Relaxed structures: C2/m Ni3Sn4(001) on P63/mmc TaS2(0001)

5 cells of Ni3Sn4(001) on 13 of TaS2(0001), with [100] along [7-5-20]; the film is strained by +2.7% and −1.3% in the plane and −0.6% along its normal. The learned potential PET-MAD placed the film on the substrate, for up to three pairs of terminations. DFT then relaxed up to 6 Å on each side of the interface, with the rest of the substrate held and the rest of the film rigid, and the same atoms of each slab alone.

The interface (45 Ni, 52 S, 60 Sn and 26 Ta atoms), relaxed in r2SCAN+rVV10:
183
Lattice="-3.322 11.5076 0 -8.3049 -8.6307 0 0 0 38.4" pbc="T T F"
S -8.31 -6.707 6.978
S -6.649 -3.83 6.978
S -8.31 -0.953 6.978
S -4.988 -0.953 6.978
S -1.666 -0.953 6.978
S -9.971 1.924 6.978
S -6.649 1.924 6.978
S -3.327 1.924 6.978
S -8.31 4.801 6.978
S -4.988 4.801 6.978
S -1.666 4.801 6.978
S -6.649 7.677 6.978
S -3.327 7.677 6.978
Ta -6.647 -5.746 8.538
Ta -8.308 -2.869 8.538
Ta -4.986 -2.869 8.538
Ta -9.969 0.008 8.538
Ta -6.647 0.008 8.538
Ta -3.325 0.008 8.538
Ta -0.003 0.008 8.538
Ta -8.308 2.885 8.538
Ta -4.986 2.885 8.538
Ta -1.664 2.885 8.538
Ta -6.647 5.762 8.538
Ta -3.325 5.762 8.538
Ta -4.986 8.638 8.538
S -8.306 -6.702 10.083
S -6.645 -3.825 10.083
S -8.306 -0.948 10.083
S -4.984 -0.948 10.083
S -1.662 -0.948 10.083
S -9.967 1.929 10.083
S -6.645 1.929 10.083
S -3.323 1.929 10.083
S -8.306 4.806 10.083
S -4.984 4.806 10.083
S -1.662 4.806 10.083
S -6.645 7.683 10.083
S -3.323 7.683 10.083
S -3.35 9.59 12.942
S -8.282 -4.806 12.992
S -9.975 -1.899 12.984
S -6.615 -1.918 13.049
S -3.375 -1.888 13.031
S -8.268 0.995 12.991
S -1.695 0.995 13.011
S -9.964 3.837 13.021
S -3.359 3.865 13.016
S -5.018 6.734 13.033
S -5.003 -4.767 13.053
S -5.007 1.026 13.069
S -6.628 3.84 13.083
Ta -8.309 -2.881 14.508
Ta -0.021 -0.022 14.487
Ta -9.961 0.057 14.471
Ta -1.684 2.953 14.523
Ta -3.334 5.765 14.522
Ta -5.021 8.699 14.524
Ta -6.631 -5.776 14.565
Ta -4.975 -2.858 14.623
Ta -6.654 0.004 14.561
Ta -3.358 0.023 14.551
Ta -8.318 2.888 14.572
Ta -4.957 2.951 14.644
Ta -6.685 5.767 14.576
S -9.941 -1.857 16.018
S -1.662 1.018 16.024
S -3.322 9.574 16.037
S -8.3 -4.792 16.062
S -8.308 0.966 16.095
S -5.014 0.964 16.137
S -10.03 3.731 16.145
S -5.005 6.77 16.06
S -4.998 -4.818 16.17
S -6.684 -1.962 16.157
S -3.282 -1.843 16.189
S -6.656 3.859 16.192
S -3.23 3.939 16.199
Ni -10.4 3.097 18.346
Ni -2.717 4.891 18.313
Ni -6.851 -2.203 18.363
Ni -2.965 -1.313 18.363
Ni -6.608 4.006 18.389
Sn -9.323 -1.497 18.523
Sn -5.299 -0.159 18.522
Sn -1.325 0.814 18.549
Sn -8.924 5.155 18.54
Sn -5.015 6.078 18.539
Sn -8.433 -4.398 18.791
Sn -3.754 9.397 18.844
Sn -8.12 1.912 18.855
Sn -4.502 -3.285 19.009
Sn -4.253 2.959 19.037
Ni -7.815 -6.542 19.94
Ni -3.134 7.169 19.888
Ni -7.471 -0.242 19.953
Ni -3.443 0.798 19.971
Ni -7.092 6.054 20.026
Sn -6.835 -2.556 20.908
Sn -2.809 -1.469 20.913
Sn -10.463 2.618 20.858
Sn -6.522 3.75 20.94
Sn -2.501 4.865 20.867
Sn -9.591 -0.443 21.531
Sn -5.595 0.707 21.543
Sn -1.6 1.854 21.548
Sn -5.221 7.042 21.544
Sn -5.945 -5.606 21.559
Ni -8.389 -4.596 21.632
Ni -8.058 1.702 21.64
Ni -3.705 9.21 21.632
Ni -4.388 -3.469 21.677
Ni -4.054 2.856 21.676
Ni -6.485 -3.677 23.28
Ni -2.498 -2.526 23.28
Ni -10.139 1.501 23.28
Ni -6.153 2.652 23.28
Ni -2.166 3.803 23.28
Sn -8.949 -2.625 23.4
Sn -4.963 -1.475 23.4
Sn -0.976 -0.324 23.4
Sn -8.617 3.704 23.4
Sn -4.63 4.854 23.4
Sn -8.062 -5.712 24.011
Sn -7.73 0.617 24.011
Sn -3.744 1.767 24.011
Sn -7.398 6.946 24.011
Sn -3.412 8.097 24.011
Ni -7.097 -1.607 24.956
Ni -3.111 -0.456 24.956
Ni -10.751 3.571 24.956
Ni -6.765 4.722 24.956
Ni -2.779 5.873 24.956
Sn -6.469 -3.829 25.904
Sn -10.123 1.349 25.904
Sn -6.137 2.5 25.904
Sn -2.15 3.651 25.904
Sn -5.804 8.829 25.904
Sn -9.236 -1.735 26.506
Sn -5.25 -0.585 26.506
Sn -1.263 0.566 26.506
Sn -8.904 4.594 26.506
Sn -4.918 5.745 26.506
Ni -8.046 -5.865 26.634
Ni -7.714 0.464 26.634
Ni -3.728 1.615 26.634
Ni -7.382 6.793 26.634
Ni -3.396 7.944 26.634
Ni -6.151 -4.932 28.258
Ni -9.805 0.247 28.258
Ni -5.819 1.397 28.258
Ni -1.832 2.548 28.258
Ni -5.487 7.727 28.258
Sn -8.602 -3.917 28.427
Sn -4.616 -2.767 28.427
Sn -8.27 2.412 28.427
Sn -4.284 3.563 28.427
Sn -3.952 9.892 28.427
Sn -7.716 -6.99 28.932
Sn -7.384 -0.66 28.932
Sn -3.398 0.49 28.932
Sn -7.052 5.669 28.932
Sn -3.066 6.82 28.932
Ni -6.726 -2.938 29.952
Ni -2.739 -1.788 29.952
Ni -10.38 2.24 29.952
Ni -6.393 3.391 29.952
Ni -2.407 4.542 29.952
Sn -6.089 -5.149 31.01
Sn -9.743 0.03 31.01
Sn -5.756 1.18 31.01
Sn -1.77 2.331 31.01
Sn -5.424 7.509 31.01
Ni -7.648 -7.226 31.369
Ni -7.315 -0.897 31.369
Ni -3.329 0.254 31.369
Ni -6.983 5.432 31.369
Ni -2.997 6.583 31.369
Sn -8.874 -2.98 31.452
Sn -4.888 -1.83 31.452
Sn -0.901 -0.679 31.452
Sn -8.542 3.349 31.452
Sn -4.555 4.499 31.452

The strained slab of C2/m Ni3Sn4(001) alone (45 Ni and 60 Sn atoms), relaxed in r2SCAN+rVV10:
105
Lattice="-3.322 11.5076 0 -8.3049 -8.6307 0 0 0 26.88" pbc="T T F"
Sn -9.335 -1.311 6.926
Sn -5.349 -0.16 6.926
Sn -1.363 0.991 6.926
Sn -9.003 5.018 6.926
Sn -5.017 6.169 6.926
Ni -6.899 -2.238 7.04
Ni -2.913 -1.087 7.04
Ni -10.553 2.941 7.04
Ni -6.567 4.092 7.04
Ni -2.58 5.243 7.04
Sn -8.454 -4.334 7.404
Sn -4.468 -3.183 7.404
Sn -8.122 1.996 7.404
Sn -4.136 3.147 7.404
Sn -3.804 9.476 7.404
Ni -7.822 -6.564 8.447
Ni -7.49 -0.235 8.447
Ni -3.504 0.916 8.447
Ni -7.158 6.094 8.447
Ni -3.172 7.245 8.447
Sn -6.843 -2.507 9.469
Sn -2.856 -1.357 9.469
Sn -10.497 2.671 9.469
Sn -6.511 3.822 9.469
Sn -2.524 4.973 9.469
Sn -5.946 -5.583 9.963
Sn -9.6 -0.404 9.963
Sn -5.614 0.746 9.963
Sn -1.628 1.897 9.963
Sn -5.282 7.076 9.963
Ni -8.398 -4.579 10.109
Ni -4.412 -3.428 10.109
Ni -8.066 1.75 10.109
Ni -4.08 2.901 10.109
Ni -3.748 9.23 10.109
Ni -6.506 -3.636 11.764
Ni -2.519 -2.485 11.764
Ni -10.16 1.543 11.764
Ni -6.173 2.694 11.764
Ni -2.187 3.844 11.764
Sn -8.97 -2.584 11.884
Sn -4.983 -1.433 11.884
Sn -0.997 -0.283 11.884
Sn -8.638 3.745 11.884
Sn -4.651 4.896 11.884
Sn -8.083 -5.671 12.494
Sn -7.751 0.658 12.494
Sn -3.764 1.809 12.494
Sn -7.419 6.987 12.494
Sn -3.432 8.138 12.494
Ni -7.118 -1.566 13.44
Ni -3.131 -0.415 13.44
Ni -10.772 3.613 13.44
Ni -6.786 4.764 13.44
Ni -2.799 5.914 13.44
Sn -6.489 -3.788 14.388
Sn -10.143 1.391 14.388
Sn -6.157 2.541 14.388
Sn -2.171 3.692 14.388
Sn -5.825 8.871 14.388
Sn -9.257 -1.694 14.991
Sn -5.27 -0.543 14.991
Sn -1.284 0.608 14.991
Sn -8.925 4.635 14.991
Sn -4.938 5.786 14.991
Ni -8.067 -5.824 15.117
Ni -7.735 0.505 15.117
Ni -3.748 1.656 15.117
Ni -7.403 6.834 15.117
Ni -3.416 7.985 15.117
Ni -6.172 -4.89 16.742
Ni -9.826 0.288 16.742
Ni -5.84 1.439 16.742
Ni -1.853 2.59 16.742
Ni -5.507 7.768 16.742
Sn -8.623 -3.876 16.911
Sn -4.637 -2.725 16.911
Sn -8.291 2.453 16.911
Sn -4.305 3.604 16.911
Sn -3.972 9.933 16.911
Sn -7.737 -6.948 17.416
Sn -7.405 -0.619 17.416
Sn -3.419 0.532 17.416
Sn -7.073 5.71 17.416
Sn -3.086 6.861 17.416
Ni -6.746 -2.897 18.436
Ni -2.76 -1.746 18.436
Ni -10.4 2.281 18.436
Ni -6.414 3.432 18.436
Ni -2.428 4.583 18.436
Sn -6.109 -5.107 19.494
Sn -9.763 0.071 19.494
Sn -5.777 1.222 19.494
Sn -1.791 2.372 19.494
Sn -5.445 7.551 19.494
Ni -7.668 -7.184 19.853
Sn -8.895 -2.939 19.936
Sn -4.908 -1.788 19.936
Ni -7.336 -0.855 19.853
Sn -0.922 -0.638 19.936
Ni -3.35 0.295 19.853
Sn -8.562 3.39 19.936
Sn -4.576 4.541 19.936
Ni -7.004 5.474 19.853
Ni -3.018 6.625 19.853
